Relaxed structures from a DFT study of the L12 Al3Sc(111) / 3.5 N atoms per nm² / L12 Al3Sc(111) junction

They can include metastable forms and reference structures, such as a clean host or a free molecule. Learned potentials proposed many of the starting structures, and made any amorphous part.

The stack (Al90N3Sc30), relaxed in r2SCAN under constraints:
123
Lattice="10.0101 0 0 -5.005 8.669 0 0 0 35" pbc="T T F"
Al 1.668 0 6.5
Sc 6.673 0 6.5
Al -0.834 1.445 6.5
Al 4.171 1.445 6.5
Sc 1.668 2.89 6.5
Al 6.673 2.89 6.5
Al -0.834 4.335 6.5
Al 4.171 4.335 6.5
Sc -3.337 5.779 6.5
Al 1.668 5.779 6.5
Al -0.834 7.224 6.5
Al 4.171 7.224 6.5
Sc 3.337 0 8.859
Al 8.342 0 8.859
Al 0.834 1.445 8.859
Al 5.839 1.445 8.859
Sc -1.668 2.89 8.859
Al 3.337 2.89 8.859
Al 0.834 4.335 8.859
Al 5.839 4.335 8.859
Al -1.668 5.779 8.859
Sc 3.337 5.779 8.859
Al -4.171 7.224 8.859
Al 0.834 7.224 8.859
Sc 0.016 0.009 11.236
Al 2.509 1.444 11.241
Al 7.512 1.443 11.224
Al 0.001 2.892 11.24
Sc 5 2.882 11.241
Al 2.496 4.33 11.237
Al 7.501 4.327 11.234
Sc -0.009 5.777 11.249
Al 5.013 5.781 11.223
Al -2.497 7.229 11.237
Al 2.506 7.229 11.221
Al -0.007 8.664 11.236
Al 4.196 7.254 13.532
Al 1.698 0.007 13.623
Al -0.83 1.445 13.584
Al 4.184 1.427 13.612
Al 6.651 2.86 13.569
Al -0.848 4.343 13.602
Al 4.178 4.318 13.56
Al 1.639 5.791 13.566
Sc 6.665 5.769 13.64
Al -0.828 7.207 13.604
Sc 1.681 8.652 13.622
Sc 1.663 2.916 13.673
Sc 3.399 5.865 15.826
Sc 8.264 2.821 15.93
Al 8.352 0.018 15.953
Al 0.846 1.441 16.009
Al 5.831 1.409 15.984
Al 3.364 2.885 16.007
Al 5.804 4.3 15.98
Al 0.795 4.378 16.016
Al -1.675 5.768 16.017
Al 0.843 7.216 16.004
Al -4.139 7.255 15.979
Sc -1.646 8.648 16.017
N -0.829 4.351 17.189
N 4.16 4.351 17.162
N 1.665 5.769 17.175
Al 2.484 1.441 18.342
Al -0.033 2.885 18.344
Al 2.535 4.378 18.334
Al 5.006 5.768 18.334
Al 2.488 7.216 18.347
Sc 4.977 8.648 18.334
Al 4.989 0.018 18.398
Al 7.51 1.409 18.367
Sc 5.077 2.821 18.421
Al -2.473 4.3 18.371
Al -2.541 7.255 18.372
Sc -0.068 5.865 18.524
Al 1.633 0.008 20.728
Al 9.157 1.427 20.739
Sc 1.667 2.916 20.677
Al 4.178 4.343 20.749
Sc 6.676 5.769 20.711
Al 4.159 7.207 20.747
Sc 1.649 8.652 20.729
Al 4.161 1.445 20.767
Al 6.69 2.86 20.782
Al -0.848 4.319 20.791
Al 1.691 5.791 20.785
Al -0.866 7.254 20.818
Sc 3.314 0.009 23.116
Al 0.821 1.444 23.11
Al 5.828 1.443 23.128
Al 3.329 2.892 23.111
Sc 8.34 2.882 23.11
Al 0.834 4.33 23.114
Al 5.839 4.327 23.117
Al -1.683 5.781 23.129
Sc 3.339 5.777 23.102
Al 0.824 7.229 23.13
Al 5.827 7.229 23.114
Al 3.337 8.664 23.115
Al 4.998 0 25.492
Sc 10.003 0 25.492
Al 2.495 1.445 25.492
Al 7.5 1.445 25.492
Al -0.007 2.889 25.492
Sc 4.998 2.889 25.492
Al 2.495 4.334 25.492
Al 7.5 4.334 25.492
Sc -0.007 5.779 25.492
Al 4.998 5.779 25.492
Al -2.51 7.224 25.492
Al 2.495 7.224 25.492
Al 1.661 0 27.852
Sc 6.666 0 27.852
Al 4.164 1.445 27.852
Al 9.169 1.445 27.852
Sc 1.661 2.889 27.852
Al 6.666 2.889 27.852
Al -0.841 4.334 27.852
Al 4.164 4.334 27.852
Al 1.661 5.779 27.852
Sc 6.666 5.779 27.852
Al -0.841 7.224 27.852
Al 4.164 7.224 27.852

The stack (Al90N3Sc30), relaxed in r2SCAN under constraints:
123
Lattice="10.0101 0 0 -5.005 8.669 0 0 0 35" pbc="T T F"
Al 1.668 0 6.5
Sc 6.673 0 6.5
Al -0.834 1.445 6.5
Al 4.171 1.445 6.5
Sc 1.668 2.89 6.5
Al 6.673 2.89 6.5
Al -0.834 4.335 6.5
Al 4.171 4.335 6.5
Sc -3.337 5.779 6.5
Al 1.668 5.779 6.5
Al -0.834 7.224 6.5
Al 4.171 7.224 6.5
Sc 3.337 0 8.859
Al 8.342 0 8.859
Al 0.834 1.445 8.859
Al 5.839 1.445 8.859
Sc -1.668 2.89 8.859
Al 3.337 2.89 8.859
Al 0.834 4.335 8.859
Al 5.839 4.335 8.859
Al -1.668 5.779 8.859
Sc 3.337 5.779 8.859
Al -4.171 7.224 8.859
Al 0.834 7.224 8.859
Al 4.997 0 11.23
Al 2.505 1.444 11.234
Al 7.512 1.444 11.22
Al 0.001 2.884 11.235
Sc 4.997 2.89 11.243
Al 2.496 4.337 11.234
Al 7.5 4.33 11.235
Sc -0.008 5.775 11.246
Al 5.004 5.781 11.233
Al -2.498 7.226 11.235
Al 2.506 7.223 11.221
Sc -4.992 8.667 11.242
Al 1.69 0.002 13.617
Sc 6.685 0.003 13.596
Al -0.826 1.432 13.579
Al 4.186 1.451 13.605
Sc 1.669 2.898 13.649
Al 6.65 2.87 13.575
Al -0.848 4.331 13.594
Al 4.159 4.339 13.584
Al 1.648 5.803 13.576
Sc 6.672 5.771 13.637
Al -0.824 7.231 13.594
Al 4.176 7.236 13.579
Sc 8.306 2.824 15.928
Sc 3.296 5.836 15.929
Al 0.84 7.266 15.944
Sc 3.361 0.006 16
Al 8.359 0.002 15.965
Al 0.857 1.432 15.99
Al 5.844 1.416 15.956
Al 0.817 4.348 15.996
Al 5.834 4.322 15.965
Al -1.648 5.781 16.005
Al -4.157 7.253 15.983
Al 3.322 2.905 16.059
N 4.255 4.33 17.134
N -0.792 4.336 17.196
Al -2.425 4.319 18.345
Al -2.493 7.251 18.345
Sc 0.044 0.022 18.355
Al 5.051 0.041 18.381
Al 2.547 1.444 18.363
Al 7.581 1.417 18.402
Sc 5.116 2.831 18.416
Al 0.101 2.928 18.358
Al 2.562 4.328 18.385
Al 4.984 5.764 18.352
Sc 0.04 5.942 18.374
Al 2.577 7.239 18.374
N 0.839 4.328 19.582
Al 4.264 4.307 20.741
Sc -3.255 5.736 20.692
Al 1.761 5.73 20.714
Al 4.244 7.197 20.736
Al -3.28 8.613 20.748
Sc 1.732 8.614 20.741
Al -0.773 1.393 20.76
Al 4.266 1.396 20.778
Sc 1.791 2.798 20.824
Al 6.787 2.829 20.754
Al -0.744 4.318 20.77
Al -0.783 7.229 20.791
Al 5.923 1.404 23.137
Sc -1.571 2.85 23.106
Al 5.94 4.299 23.115
Sc 3.412 5.726 23.084
Al -1.579 5.754 23.129
Al -4.097 7.18 23.123
Al 0.894 7.176 23.135
Sc -1.603 8.639 23.12
Al 3.413 8.616 23.121
Al 0.906 1.382 23.151
Al 3.441 2.841 23.154
Al 0.914 4.305 23.156
Al 2.584 1.406 25.502
Al 7.589 1.406 25.502
Al 0.082 2.851 25.502
Sc 5.087 2.851 25.502
Al -2.421 4.296 25.502
Al 2.584 4.296 25.502
Sc 0.082 5.741 25.502
Al 5.087 5.741 25.502
Al -2.421 7.186 25.502
Al 2.584 7.186 25.502
Sc -4.923 8.63 25.502
Al 0.082 8.63 25.502
Al -0.753 1.406 27.861
Al 4.252 1.406 27.861
Sc 1.75 2.851 27.861
Al 6.755 2.851 27.861
Al -0.753 4.296 27.861
Al 4.252 4.296 27.861
Sc -3.255 5.741 27.861
Al 1.75 5.741 27.861
Al -0.753 7.186 27.861
Al 4.252 7.186 27.861
Al -3.255 8.63 27.861
Sc 1.75 8.63 27.861

The stack (Al90N3Sc30), relaxed in r2SCAN under constraints:
123
Lattice="10.0101 0 0 -5.005 8.669 0 0 0 35" pbc="T T F"
Al 1.668 0 6.5
Sc 6.673 0 6.5
Al -0.834 1.445 6.5
Al 4.171 1.445 6.5
Sc 1.668 2.89 6.5
Al 6.673 2.89 6.5
Al -0.834 4.335 6.5
Al 4.171 4.335 6.5
Sc -3.337 5.779 6.5
Al 1.668 5.779 6.5
Al -0.834 7.224 6.5
Al 4.171 7.224 6.5
Sc 3.337 0 8.859
Al 8.342 0 8.859
Al 0.834 1.445 8.859
Al 5.839 1.445 8.859
Sc -1.668 2.89 8.859
Al 3.337 2.89 8.859
Al 0.834 4.335 8.859
Al 5.839 4.335 8.859
Al -1.668 5.779 8.859
Sc 3.337 5.779 8.859
Al -4.171 7.224 8.859
Al 0.834 7.224 8.859
Sc 9.993 0.004 11.24
Al 2.502 1.448 11.222
Al 7.508 1.451 11.245
Al -0.011 2.89 11.241
Sc 5.019 2.892 11.237
Al -2.493 4.331 11.243
Al 2.51 4.331 11.229
Sc -0.001 5.774 11.238
Al 5.002 5.78 11.236
Al -2.511 7.219 11.225
Al 2.495 7.219 11.239
Al 0.005 8.667 11.234
Al 1.616 0.015 13.536
Al 4.187 1.463 13.543
Al -0.84 1.454 13.629
Sc 1.689 2.877 13.638
Al 6.69 2.909 13.624
Al -0.82 4.331 13.621
Al 4.201 4.314 13.574
Al 1.652 5.747 13.582
Al -0.83 7.197 13.556
Al 4.152 7.223 13.589
Sc -3.335 5.803 13.656
Sc 1.658 8.661 13.669
Sc 3.265 0.004 15.815
Sc 3.325 5.709 15.929
Al 0.821 1.477 15.972
Al 5.852 1.476 16.01
Al 3.354 2.873 16.006
Al 0.843 4.301 15.99
Al 5.878 4.362 15.989
Al -1.642 5.785 16.032
Al 0.83 7.194 15.991
Al 5.804 7.234 15.987
Al 8.331 0.007 16.05
Sc -1.654 2.905 16.088
N 4.208 1.449 17.121
N -0.781 7.255 17.135
N 4.196 7.24 17.165
Al 4.992 0.009 18.376
Sc 0.102 0.083 18.412
Al 7.463 1.346 18.397
Al 2.637 1.482 18.409
Al 0.197 2.897 18.382
Sc 5.102 3.006 18.399
Al 2.548 4.288 18.409
Al -2.512 4.485 18.388
Sc 0.089 5.711 18.417
Al 5.066 5.873 18.393
Al -2.397 7.242 18.401
Al 2.559 7.26 18.406
Al 8.38 0.005 20.747
Al 5.883 1.455 20.731
Sc -1.614 2.906 20.699
Al 0.87 7.225 20.741
Sc 3.373 0.016 20.804
Al 0.882 1.456 20.792
Al 3.411 2.901 20.762
Al 0.897 4.337 20.788
Al 5.901 4.357 20.787
Al -1.611 5.805 20.76
Sc 3.384 5.779 20.788
Al -4.134 7.261 20.766
Sc 6.712 0.008 23.096
Al -0.792 1.462 23.128
Al 4.23 1.465 23.145
Sc 1.726 2.901 23.118
Al 6.729 2.903 23.123
Al -0.786 4.34 23.135
Sc -3.289 5.801 23.11
Al 1.713 5.791 23.145
Al -0.778 7.226 23.143
Al 4.22 7.249 23.14
Al 1.711 0.016 23.153
Al 4.227 4.349 23.15
Sc 0.049 0.013 25.506
Al 5.054 0.013 25.506
Al 2.552 1.458 25.506
Al 7.557 1.458 25.506
Al 0.049 2.903 25.506
Sc 5.054 2.903 25.506
Al -2.453 4.348 25.506
Al 2.552 4.348 25.506
Sc 0.049 5.792 25.506
Al 5.054 5.792 25.506
Al -2.453 7.237 25.506
Al 2.552 7.237 25.506
Sc 3.386 0.013 27.865
Al 8.391 0.013 27.865
Al 0.883 1.458 27.865
Al 5.888 1.458 27.865
Sc -1.619 2.903 27.865
Al 3.386 2.903 27.865
Al 0.883 4.348 27.865
Al 5.888 4.348 27.865
Al -1.619 5.792 27.865
Sc 3.386 5.792 27.865
Al -4.122 7.237 27.865
Al 0.883 7.237 27.865

The stack (Al90N3Sc30), relaxed in r2SCAN under constraints:
123
Lattice="10.0101 0 0 -5.005 8.669 0 0 0 35" pbc="T T F"
Al 1.668 0 6.5
Sc 6.673 0 6.5
Al -0.834 1.445 6.5
Al 4.171 1.445 6.5
Sc 1.668 2.89 6.5
Al 6.673 2.89 6.5
Al -0.834 4.335 6.5
Al 4.171 4.335 6.5
Sc -3.337 5.779 6.5
Al 1.668 5.779 6.5
Al -0.834 7.224 6.5
Al 4.171 7.224 6.5
Sc 3.337 0 8.859
Al 8.342 0 8.859
Al 0.834 1.445 8.859
Al 5.839 1.445 8.859
Sc -1.668 2.89 8.859
Al 3.337 2.89 8.859
Al 0.834 4.335 8.859
Al 5.839 4.335 8.859
Al -1.668 5.779 8.859
Sc 3.337 5.779 8.859
Al -4.171 7.224 8.859
Al 0.834 7.224 8.859
Sc 0.001 0.003 11.247
Al 4.999 0.002 11.229
Al 2.505 1.442 11.225
Al 7.509 1.45 11.227
Al -0.004 2.889 11.225
Al -2.498 4.328 11.233
Al 2.504 4.337 11.223
Al 5.005 5.779 11.22
Al -2.5 7.225 11.22
Al 2.501 7.229 11.214
Sc 5.007 2.889 11.271
Sc -0.004 5.776 11.256
Al 1.668 0.002 13.578
Sc 6.69 0.002 13.596
Al 4.165 1.436 13.614
Al -0.839 1.455 13.604
Sc 1.662 2.882 13.593
Al 6.69 2.896 13.602
Al -0.84 4.329 13.607
Al 4.167 4.332 13.618
Sc -3.322 5.784 13.599
Al 1.659 5.776 13.57
Al -0.831 7.238 13.611
Al 4.181 7.233 13.577
Sc 3.276 5.863 15.886
Al 8.409 0.037 15.972
Al 0.779 1.403 15.995
Al 5.794 1.474 16.003
Al 3.324 2.933 15.966
Sc 8.335 2.898 16.003
Al 0.849 4.338 16
Al 5.814 4.335 15.982
Al -1.587 5.764 16.002
Al 5.789 7.201 15.981
Al 0.761 7.257 15.965
Sc -1.754 8.662 15.963
N 5.017 0.031 17.209
N 2.529 4.334 17.217
N 5.001 5.736 17.213
Al 4.194 4.302 18.342
Al -0.801 1.416 18.374
Al 4.188 1.399 18.389
Al 6.729 2.871 18.393
Al -0.806 4.293 18.379
Al 1.681 5.724 18.371
Al -0.786 7.214 18.351
Al 4.24 7.192 18.369
Al -3.327 8.639 18.403
Sc 1.652 2.794 18.471
Sc -3.225 5.776 18.455
Sc 1.772 8.612 18.45
Sc 5.04 2.856 20.7
Sc 0.043 5.738 20.722
Sc -4.968 8.627 20.739
Al 2.535 1.377 20.808
Al 7.553 1.402 20.797
Al 0.021 2.845 20.811
Al -2.455 4.301 20.8
Al 2.545 4.298 20.789
Al 5.039 5.74 20.792
Al 2.569 7.147 20.793
Al -2.454 7.205 20.81
Al 0.049 8.625 20.791
Al 5.88 1.404 23.138
Sc -1.636 2.849 23.149
Al 3.377 2.846 23.142
Al 0.869 4.288 23.145
Al 5.877 4.293 23.139
Al -1.628 5.741 23.15
Sc 3.373 5.735 23.135
Al -4.131 7.18 23.147
Al 0.875 7.183 23.143
Sc -1.627 8.628 23.143
Al 0.871 1.407 23.153
Al 3.372 8.626 23.151
Al -0.801 1.405 25.521
Al 4.205 1.405 25.521
Sc 1.702 2.85 25.521
Al 6.707 2.85 25.521
Al -0.801 4.295 25.521
Al 4.205 4.295 25.521
Sc -3.303 5.74 25.521
Al 1.702 5.74 25.521
Al -0.801 7.185 25.521
Al 4.205 7.185 25.521
Al -3.303 8.629 25.521
Sc 1.702 8.629 25.521
Al 2.536 1.405 27.88
Al 7.541 1.405 27.88
Al 0.034 2.85 27.88
Sc 5.039 2.85 27.88
Al -2.469 4.295 27.88
Al 2.536 4.295 27.88
Sc 0.034 5.74 27.88
Al 5.039 5.74 27.88
Al -2.469 7.185 27.88
Al 2.536 7.185 27.88
Sc -4.971 8.629 27.88
Al 0.034 8.629 27.88

The stack (Al90N3Sc30), relaxed in r2SCAN under constraints:
123
Lattice="10.0101 0 0 -5.005 8.669 0 0 0 35" pbc="T T F"
Al 1.668 0 6.5
Sc 6.673 0 6.5
Al -0.834 1.445 6.5
Al 4.171 1.445 6.5
Sc 1.668 2.89 6.5
Al 6.673 2.89 6.5
Al -0.834 4.335 6.5
Al 4.171 4.335 6.5
Sc -3.337 5.779 6.5
Al 1.668 5.779 6.5
Al -0.834 7.224 6.5
Al 4.171 7.224 6.5
Sc 3.337 0 8.859
Al 8.342 0 8.859
Al 0.834 1.445 8.859
Al 5.839 1.445 8.859
Sc -1.668 2.89 8.859
Al 3.337 2.89 8.859
Al 0.834 4.335 8.859
Al 5.839 4.335 8.859
Al -1.668 5.779 8.859
Sc 3.337 5.779 8.859
Al -4.171 7.224 8.859
Al 0.834 7.224 8.859
Al 5.004 0 11.221
Al 2.5 1.45 11.212
Al 7.513 1.452 11.229
Al -0.007 2.892 11.23
Al -2.498 4.326 11.235
Al 2.505 4.344 11.228
Al 5.004 5.778 11.218
Al -2.499 7.225 11.219
Al 2.506 7.222 11.222
Sc 10.007 0.003 11.251
Sc 5.011 2.892 11.262
Sc -0.002 5.776 11.28
Al 4.18 1.445 13.561
Al -0.847 1.468 13.62
Sc 1.664 2.879 13.583
Al 6.692 2.89 13.624
Al -0.852 4.314 13.624
Al 4.155 4.341 13.608
Al 1.68 5.775 13.613
Sc 6.663 5.773 13.587
Al -0.83 7.221 13.615
Al 4.168 7.221 13.574
Al -3.35 8.664 13.571
Sc 1.681 8.666 13.586
Sc 3.3 0.072 15.861
Sc 3.377 5.841 15.945
Al 8.412 0.023 15.995
Al 0.775 1.417 15.972
Al 5.813 1.438 16.012
Al 3.338 2.957 15.972
Al 5.807 4.259 15.996
Al 0.832 4.388 16.022
Al -1.663 5.803 16.006
Al 0.804 7.245 15.983
Al -4.141 7.263 15.989
Sc 8.333 2.9 16.074
N 2.491 4.334 17.199
N -2.504 7.22 17.174
N -0.005 8.642 17.182
Al -0.752 1.304 18.386
Al 4.194 1.383 18.424
Al 6.529 2.865 18.389
Al 4.12 4.274 18.404
Al -0.779 4.455 18.398
Al 1.663 5.748 18.419
Sc 6.621 5.683 18.438
Al 4.216 7.243 18.423
Al -0.861 7.263 18.398
Al -3.316 8.581 18.429
Sc 1.637 2.808 18.452
Sc 1.752 8.662 18.452
Sc 8.342 2.868 20.727
Al 0.839 1.436 20.82
Al 5.835 1.411 20.786
Al 3.309 2.877 20.795
Al 0.844 4.328 20.773
Al 5.842 4.311 20.812
Al -1.67 5.774 20.759
Sc 3.351 5.774 20.82
Al -4.15 7.187 20.789
Al 0.839 7.231 20.775
Al 3.349 8.648 20.812
Sc -1.678 8.668 20.84
Sc 5.001 2.87 23.132
Sc 0.002 5.772 23.118
Sc 5.012 8.646 23.142
Al 2.497 1.434 23.182
Al 7.512 1.433 23.16
Al -0.005 2.877 23.154
Al 2.494 4.313 23.167
Al 7.512 4.314 23.151
Al 5.01 5.757 23.178
Al -2.504 7.195 23.173
Al 2.502 7.213 23.171
Al 0.014 8.653 23.172
Al 4.172 1.428 25.533
Al 9.177 1.428 25.533
Sc 1.67 2.873 25.533
Al 6.675 2.873 25.533
Al -0.833 4.318 25.533
Al 4.172 4.318 25.533
Al 1.67 5.763 25.533
Sc 6.675 5.763 25.533
Al -0.833 7.207 25.533
Al 4.172 7.207 25.533
Al -3.335 8.652 25.533
Sc 1.67 8.652 25.533
Al 0.835 1.428 27.893
Al 5.841 1.428 27.893
Al 3.338 2.873 27.893
Sc 8.343 2.873 27.893
Al 0.835 4.318 27.893
Al 5.841 4.318 27.893
Al -1.667 5.763 27.893
Sc 3.338 5.763 27.893
Al 0.835 7.207 27.893
Al 5.841 7.207 27.893
Sc -1.667 8.652 27.893
Al 3.338 8.652 27.893

One of the parted halves (Al45N3Sc15), relaxed in r2SCAN with the first 24 atoms held:
63
Lattice="10.0101 0 0 -5.005 8.669 0 0 0 35" pbc="T T F"
Al 1.644 0.02 25.494
Sc 6.649 0.02 25.494
Al 4.146 1.465 25.494
Al 9.151 1.465 25.494
Sc 1.644 2.91 25.494
Al 6.649 2.91 25.494
Al -0.859 4.355 25.494
Al 4.146 4.355 25.494
Al 1.644 5.8 25.494
Sc 6.649 5.8 25.494
Al -0.859 7.245 25.494
Al 4.146 7.245 25.494
Al 4.98 0.02 27.853
Sc 9.985 0.02 27.853
Al 2.478 1.465 27.853
Al 7.483 1.465 27.853
Al -0.025 2.91 27.853
Sc 4.98 2.91 27.853
Al 2.478 4.355 27.853
Al 7.483 4.355 27.853
Sc -0.025 5.8 27.853
Al 4.98 5.8 27.853
Al -2.527 7.245 27.853
Al 2.478 7.245 27.853
N 2.583 1.537 17.434
N -2.346 7.184 17.406
Al -0.581 7.14 17.788
Al 1.752 0.003 17.931
Al 4.279 1.425 18.079
N 0.123 5.4 18.102
Al 6.567 2.909 18.208
Sc 1.623 3.005 18.294
Al 1.873 5.945 18.292
Al 4.123 7.308 18.308
Al 9.088 1.471 18.351
Al -1.098 4.073 18.385
Al 4.126 4.503 18.4
Sc 6.611 5.863 18.382
Sc 6.681 0.109 18.486
Sc -0.01 5.757 20.599
Sc 0.025 0.007 20.731
Al 7.509 1.517 20.742
Al -0.018 2.874 20.749
Al 2.508 4.37 20.736
Al 7.474 4.352 20.747
Al 2.489 7.246 20.744
Al -0.081 8.668 20.675
Al 2.481 1.48 20.761
Sc 4.976 2.899 20.753
Al 4.949 5.809 20.765
Al -2.514 7.223 20.787
Sc 3.32 0.023 23.122
Al 8.329 0.022 23.117
Al 0.822 1.473 23.12
Al 5.82 1.459 23.111
Al 3.305 2.913 23.123
Sc 8.317 2.908 23.123
Al 0.81 4.356 23.111
Al 5.816 4.364 23.127
Al -1.682 5.793 23.114
Sc 3.312 5.805 23.128
Al 0.808 7.236 23.089
Al 5.83 7.233 23.122

One of the parted halves (Al45N3Sc15), relaxed in r2SCAN with the first 24 atoms held:
63
Lattice="10.0101 0 0 -5.005 8.669 0 0 0 35" pbc="T T F"
Al 1.668 0 6.5
Sc 6.673 0 6.5
Al -0.834 1.445 6.5
Al 4.171 1.445 6.5
Sc 1.668 2.89 6.5
Al 6.673 2.89 6.5
Al -0.834 4.335 6.5
Al 4.171 4.335 6.5
Sc -3.337 5.779 6.5
Al 1.668 5.779 6.5
Al -0.834 7.224 6.5
Al 4.171 7.224 6.5
Sc 3.337 0 8.859
Al 8.342 0 8.859
Al 0.834 1.445 8.859
Al 5.839 1.445 8.859
Sc -1.668 2.89 8.859
Al 3.337 2.89 8.859
Al 0.834 4.335 8.859
Al 5.839 4.335 8.859
Al -1.668 5.779 8.859
Sc 3.337 5.779 8.859
Al -4.171 7.224 8.859
Al 0.834 7.224 8.859
Sc 10.004 0.003 11.235
Al 2.494 1.451 11.236
Al -0.006 2.893 11.239
Sc 5.006 2.884 11.219
Al -2.496 4.325 11.239
Al 2.507 4.336 11.233
Sc -0.011 5.775 11.238
Al 4.998 5.776 11.225
Al -2.504 7.238 11.231
Al 2.502 7.213 11.24
Al 0.007 8.667 11.229
Al 7.508 1.447 11.253
Al 1.601 0.02 13.611
Al -0.839 1.453 13.647
Al 4.168 1.452 13.579
Sc 1.674 2.901 13.641
Al 6.684 2.91 13.629
Al 4.214 4.28 13.603
Sc -3.345 5.818 13.578
Al 1.68 5.763 13.575
Al -0.826 7.191 13.609
Al 4.152 7.208 13.603
Al -0.806 4.365 13.68
Sc 1.642 8.641 13.695
Sc -1.687 8.645 15.86
Al 3.483 8.591 15.874
Al 5.758 1.67 15.954
Al 3.434 2.799 15.957
Sc 3.363 5.652 15.98
Al -1.697 5.833 16.007
N 6.622 0.056 16.102
Sc -1.538 2.917 16.072
Al 5.896 4.315 16.091
Al -4.165 7.252 16.122
Al 0.761 7.077 16.269
Al 0.914 1.328 16.351
Al 0.967 4.204 16.569
N 1.706 5.766 17.056
N 0.095 2.747 17.164

One of the parted halves (Al45NSc15), relaxed in r2SCAN with the first 24 atoms held:
61
Lattice="10.0101 0 0 -5.005 8.669 0 0 0 35" pbc="T T F"
Al 1.668 0 6.5
Sc 6.673 0 6.5
Al -0.834 1.445 6.5
Al 4.171 1.445 6.5
Sc 1.668 2.89 6.5
Al 6.673 2.89 6.5
Al -0.834 4.335 6.5
Al 4.171 4.335 6.5
Sc -3.337 5.779 6.5
Al 1.668 5.779 6.5
Al -0.834 7.224 6.5
Al 4.171 7.224 6.5
Sc 3.337 0 8.859
Al 8.342 0 8.859
Al 0.834 1.445 8.859
Al 5.839 1.445 8.859
Sc -1.668 2.89 8.859
Al 3.337 2.89 8.859
Al 0.834 4.335 8.859
Al 5.839 4.335 8.859
Al -1.668 5.779 8.859
Sc 3.337 5.779 8.859
Al -4.171 7.224 8.859
Al 0.834 7.224 8.859
Sc -0.002 0.007 11.24
Al 7.504 1.439 11.234
Al 2.499 1.45 11.234
Al -0.007 2.895 11.235
Sc 5.003 2.882 11.239
Al 2.502 4.339 11.224
Al 7.5 4.328 11.23
Sc -0.015 5.779 11.238
Al 4.989 5.779 11.232
Al -2.51 7.23 11.23
Al 2.502 7.219 11.224
Al -0.007 8.663 11.235
Al 1.685 5.779 13.543
Al 1.627 0.012 13.628
Al -0.819 1.448 13.62
Al 4.186 1.44 13.62
Sc 1.671 2.914 13.601
Al 6.632 2.876 13.628
Al 4.178 4.312 13.632
Al -0.834 4.37 13.646
Sc 6.651 5.778 13.568
Al -0.833 7.188 13.647
Al 4.178 7.245 13.633
Sc 1.672 8.644 13.6
Sc 8.305 2.896 15.913
Sc -1.706 8.66 15.913
Al 8.446 0.067 15.983
Al 3.442 2.82 15.983
Sc 3.26 5.777 16.02
Al 5.819 1.416 16.102
Al 0.814 1.469 16.102
Al 5.814 4.267 16.083
Al -1.798 5.778 16.129
Al -4.197 7.288 16.083
Al 0.662 4.303 16.234
Al 0.662 7.251 16.238
N 1.509 5.777 16.898

One of the parted halves (Al45N2Sc15), relaxed in r2SCAN with the first 24 atoms held:
62
Lattice="10.0101 0 0 -5.005 8.669 0 0 0 35" pbc="T T F"
Al 1.644 0.02 25.494
Sc 6.649 0.02 25.494
Al 4.146 1.465 25.494
Al 9.151 1.465 25.494
Sc 1.644 2.91 25.494
Al 6.649 2.91 25.494
Al -0.859 4.355 25.494
Al 4.146 4.355 25.494
Al 1.644 5.8 25.494
Sc 6.649 5.8 25.494
Al -0.859 7.245 25.494
Al 4.146 7.245 25.494
Al 4.98 0.02 27.853
Sc 9.985 0.02 27.853
Al 2.478 1.465 27.853
Al 7.483 1.465 27.853
Al -0.025 2.91 27.853
Sc 4.98 2.91 27.853
Al 2.478 4.355 27.853
Al 7.483 4.355 27.853
Sc -0.025 5.8 27.853
Al 4.98 5.8 27.853
Al -2.527 7.245 27.853
Al 2.478 7.245 27.853
N -0.197 2.948 17.513
Al -0.959 4.543 17.935
Al 8.948 1.463 18.137
Al 6.535 2.865 18.198
Al 4.15 4.258 18.216
N 0.23 6.046 18.179
Al 4.144 7.303 18.23
Al 4.096 1.377 18.291
Al -1.092 7.327 18.299
Al -3.372 8.604 18.329
Sc 1.565 2.815 18.371
Al 2.021 5.744 18.418
Sc 1.544 8.582 18.417
Sc 6.514 5.753 18.455
Sc 0.006 5.815 20.622
Al 4.938 0.024 20.744
Al 2.497 1.424 20.742
Al 7.477 1.479 20.7
Al -2.493 4.323 20.665
Al 4.899 5.801 20.72
Al -2.54 7.228 20.739
Sc -0.024 0.054 20.756
Al -0.009 2.921 20.8
Sc 4.979 2.909 20.783
Al 2.477 4.328 20.751
Al 2.498 7.267 20.761
Sc 3.306 0.015 23.125
Al 8.305 0.026 23.121
Al 0.811 1.479 23.128
Al 5.813 1.453 23.122
Al 3.301 2.907 23.13
Sc 8.303 2.91 23.11
Al 0.806 4.359 23.12
Al 5.814 4.365 23.115
Al -1.69 5.794 23.092
Sc 3.311 5.805 23.121
Al 0.8 7.236 23.119
Al 5.809 7.247 23.118
